Relaxed crystal structures

BaSmCuS3 (Cmcm), relaxed in HSE06:
{"group": "Cmcm", "cell": {"a": 4.065, "b": 13.56, "c": 10.433}, "sites": [["Ba", "4c", 0, 0.2543, 0.25], ["Sm", "4a", 0, 0, 0], ["Cu", "4c", 0, 0.5302, 0.25], ["S", "4c", 0, 0.9308, 0.25], ["S", "8f", 0, 0.3675, 0.5684]]}

BaCuIrS3 (Cmcm), relaxed in r2SCAN:
{"group": "Cmcm", "cell": {"a": 3.882, "b": 12.909, "c": 9.414}, "sites": [["Ba", "4c", 0, 0.24, 0.25], ["Ir", "4a", 0, 0, 0], ["Cu", "4c", 0, 0.5253, 0.25], ["S", "4c", 0, 0.9332, 0.25], ["S", "8f", 0, 0.3843, 0.5391]]}

BaCuAs (P63/mmc), relaxed in HSE06:
{"group": "P6_3/mmc", "cell": {"a": 4.381, "c": 9.156}, "sites": [["Ba", "2a", 0, 0, 0], ["Cu", "2c", "1/3", "2/3", 0.25], ["As", "2d", "1/3", "2/3", 0.75]]}

Ba3TaCuAs4 (P212121), relaxed in HSE06:
{"group": "P2_12_12_1", "cell": {"a": 7.545, "b": 11.654, "c": 12.004}, "sites": [["Ba", "4a", 0.5959, 0.2407, 0.4863], ["Ba", "4a", 0.4201, 0.573, 0.3976], ["Ba", "4a", 0.41, 0.9233, 0.3778], ["Ta", "4a", 0.0584, 0.1244, 0.2153], ["Cu", "4a", 0.0507, 0.3779, 0.2232], ["As", "4a", 0.3155, 0.2387, 0.2821], ["As", "4a", 0.9142, 0.2459, 0.0778], ["As", "4a", 0.8441, 0.0578, 0.3598], ["As", "4a", 0.8323, 0.4475, 0.3752]]}

Ba3TaCuAs4 (P21/m), relaxed in HSE06:
{"group": "P2_1/m", "cell": {"a": 6.578, "b": 10.789, "c": 7.997, "beta": 102.13}, "sites": [["Ba", "2e", 0.1048, 0.25, 0.1059], ["Ba", "4f", 0.3464, 0.5295, 0.6847], ["Ta", "2e", 0.6753, 0.25, 0.7449], ["Cu", "2e", 0.0603, 0.25, 0.6365], ["As", "2e", 0.3657, 0.25, 0.5052], ["As", "2e", 0.5679, 0.25, 0.0194], ["As", "4f", 0.1088, 0.5656, 0.2701]]}

Ba3TaCuAs4 (Pnma), relaxed in HSE06:
{"group": "Pnma", "cell": {"a": 15.735, "b": 10.907, "c": 6.537}, "sites": [["Ba", "4c", 0.9494, 0.25, 0.5723], ["Ba", "8d", 0.1611, 0.5301, 0.9046], ["Ta", "4c", 0.1231, 0.25, 0.2165], ["Cu", "4c", 0.1761, 0.25, 0.6317], ["As", "4c", 0.2415, 0.25, 0.9668], ["As", "4c", 0.9837, 0.25, 0.0526], ["As", "8d", 0.1295, 0.4325, 0.439]]}

Ba3NbCuAs4 (P21/m), relaxed in HSE06:
{"group": "P2_1/m", "cell": {"a": 6.564, "b": 10.785, "c": 7.998, "beta": 102.1}, "sites": [["Ba", "2e", 0.1028, 0.25, 0.1042], ["Ba", "4f", 0.3484, 0.5297, 0.6846], ["Nb", "2e", 0.6755, 0.25, 0.7443], ["Cu", "2e", 0.0635, 0.25, 0.6367], ["As", "2e", 0.3667, 0.25, 0.5037], ["As", "2e", 0.5666, 0.25, 0.0184], ["As", "4f", 0.1077, 0.5663, 0.2721]]}

BaCuSi2As3 (P-62m), relaxed in r2SCAN:
{"group": "P-62m", "cell": {"a": 6.719, "c": 9.211}, "sites": [["Ba", "2d", "1/3", "2/3", 0.5], ["Cu", "2e", 0, 0, 0.1905], ["Si", "4h", "1/3", "2/3", 0.128], ["As", "6i", 0.3457, 0, 0.2271]]}

Ba3TaCuAs4 (Pmc21), relaxed in HSE06:
{"group": "Pmc2_1", "cell": {"a": 10.89, "b": 6.532, "c": 15.714}, "sites": [["Ba", "2a", 0, 0.3477, 0.9494], ["Ba", "2b", 0.5, 0.2109, 0.0512], ["Ba", "4c", 0.2779, 0.6926, 0.1598], ["Ba", "4c", 0.2184, 0.8705, 0.841], ["Ta", "2a", 0, 0.0063, 0.1259], ["Ta", "2b", 0.5, 0.5717, 0.8762], ["Cu", "2a", 0, 0.423, 0.1803], ["Cu", "2b", 0.5, 0.1573, 0.8279], ["As", "2a", 0, 0.7622, 0.2467], ["As", "2b", 0.5, 0.8306, 0.7604], ["As", "2a", 0, 0.8276, 0.9893], ["As", "2b", 0.5, 0.7284, 0.0175], ["As", "4c", 0.1824, 0.2276, 0.1325], ["As", "4c", 0.3165, 0.3491, 0.87]]}

BaCu2Se2 (Pnma), relaxed in HSE06:
{"group": "Pnma", "cell": {"a": 9.696, "b": 4.212, "c": 10.783}, "sites": [["Ba", "4c", 0.2432, 0.25, 0.3219], ["Cu", "4c", 0.0538, 0.25, 0.6085], ["Cu", "4c", 0.0796, 0.25, 0.0445], ["Se", "4c", 0.48, 0.25, 0.6696], ["Se", "4c", 0.339, 0.25, 0.0377]]}
